Relaxed point defects in Mg2Hf2Al13Sc3 (P4/mmm)

Each is one defect in a periodic cell, named by the atoms that it adds and removes. Nearby atoms may have rearranged, and its site needn't be the most stable one. Unless it was free, the lattice is the bulk crystal's, which may come from another functional.

One interstitial H atom (Al26HHf4Mg4Sc6), relaxed in r2SCAN with the lattice free:
41
Lattice="-4.1089 -4.1089 0 -8.2178 0 0 20.5446 0 -20.6977" pbc="T T T"
H 8.221 -4.108 -20.693
Mg 10.32 -4.108 -20.693
Mg 14.34 -4.108 -20.693
Mg 12.33 -2.099 -20.693
Mg 16.439 -2.009 -20.693
Al 10.276 -2.054 -18.517
Al 14.384 -2.054 -18.517
Hf 8.221 -4.108 -18.433
Hf 12.33 -4.108 -18.4
Al 6.173 -4.108 -16.45
Al 10.269 -4.108 -16.45
Al 8.221 -2.06 -16.45
Al 12.33 -2.048 -16.45
Sc 4.112 -4.108 -14.423
Sc 8.221 -4.108 -14.421
Al 6.167 -2.054 -14.411
Al 10.276 -2.054 -14.411
Al 2.057 -4.108 -12.382
Al 6.167 -4.108 -12.382
Al 4.112 -2.053 -12.382
Al 8.221 -2.055 -12.382
Sc 0.003 -4.108 -10.342
Sc 4.112 -4.108 -10.346
Al 2.058 -2.054 -10.344
Al 6.167 -2.054 -10.344
Al -2.052 -4.108 -8.307
Al 2.058 -4.108 -8.307
Al 0.003 -2.053 -8.307
Al 4.112 -2.055 -8.307
Sc -4.106 -4.108 -6.268
Sc 0.003 -4.108 -6.265
Al -2.051 -2.054 -6.277
Al 2.058 -2.054 -6.277
Al -6.154 -4.108 -4.239
Al -2.057 -4.108 -4.239
Al -4.106 -2.06 -4.239
Al 0.003 -2.048 -4.239
Hf -8.215 -4.108 -2.289
Hf -4.106 -4.108 -2.256
Al -6.16 -2.054 -2.171
Al -2.051 -2.054 -2.171
